Relaxed structures from a DFT study of the reaction SiH2Cl* → SiH* + HCl(g) (elimination from an adsorbed fragment; the group's Cl leaves with one of its own H atoms) at two bonded surface atoms (Ge-SiH2Cl and Ge-H) on otherwise H-covered Si(110)

They can include metastable forms and reference structures, such as a clean host or a free molecule. Learned potentials proposed many of the starting structures, and made any amorphous part.

A slab (ClGe2H25Si59), relaxed in r2SCAN+rVV10 with the first 24 atoms held:
87
Lattice="11.5311 0 0 0 10.8716 0 0 0 25" pbc="T T F"
H 0 0.499 6
H 3.844 0.499 6
H 7.687 0.499 6
H 1.922 3.578 6
H 5.766 3.578 6
H 9.609 3.578 6
H 0 5.934 6
H 3.844 5.934 6
H 7.687 5.934 6
H 1.922 9.014 6
H 5.766 9.014 6
H 9.609 9.014 6
Si 0 1.359 7.217
Si 3.844 1.359 7.217
Si 7.687 1.359 7.217
Si 1.922 2.718 7.217
Si 5.766 2.718 7.217
Si 9.609 2.718 7.217
Si 0 6.795 7.217
Si 3.844 6.795 7.217
Si 7.687 6.795 7.217
Si 1.922 8.154 7.217
Si 5.766 8.154 7.217
Si 9.609 8.154 7.217
Si 0 0 9.128
Si 3.845 0.001 9.13
Si 7.685 0.002 9.132
Si 1.923 4.077 9.13
Si 5.765 4.074 9.137
Si 9.607 4.075 9.129
Si 3.845 5.434 9.128
Si 7.687 5.432 9.127
Si 11.529 5.431 9.127
Si 1.922 9.515 9.128
Si 5.765 9.514 9.131
Si 9.608 9.517 9.126
Si 0.002 1.364 11.044
Si 1.924 2.718 11.049
Si 9.608 2.717 11.05
Si 3.842 6.796 11.042
Si 7.69 6.796 11.039
Si 11.524 6.79 11.042
Si 1.914 8.145 11.039
Si 5.767 8.149 11.047
Si 9.609 8.156 11.041
Si 3.846 1.357 11.053
Si 7.684 1.361 11.052
Si 5.765 2.723 11.069
Si 3.838 10.836 12.946
Si 0.003 0.008 12.961
Si 7.684 0.001 12.969
Si 1.917 4.079 12.967
Si 5.766 4.104 12.984
Si 9.606 4.072 12.972
Si 3.837 5.443 12.964
Si 7.695 5.446 12.963
Si 11.526 5.436 12.966
Si 1.911 9.5 12.955
Si 5.77 9.497 12.973
Si 9.614 9.525 12.952
Ge 3.807 1.328 14.891
Si 7.706 1.344 14.894
Si 11.518 1.367 14.879
Si 1.886 2.724 14.883
Ge 5.778 2.737 14.946
Si 9.602 2.708 14.887
Si 0.003 6.805 14.875
Si 3.842 6.805 14.873
Si 7.722 6.821 14.865
Si 1.921 8.147 14.875
Si 5.777 8.134 14.893
Si 9.63 8.171 14.863
H 3.804 0.44 16.147
H 7.709 0.459 16.095
H 11.528 0.49 16.089
H 1.89 3.599 16.094
H 9.6 3.585 16.098
H 3.812 5.911 16.074
H 7.791 5.948 16.071
H 11.526 5.936 16.092
H 1.919 9.025 16.084
H 5.772 9.013 16.102
H 9.627 9.041 16.078
Si 5.585 3.749 17.099
H 6.041 5.149 17.217
H 4.175 3.65 17.55
Cl 6.73 2.617 18.396
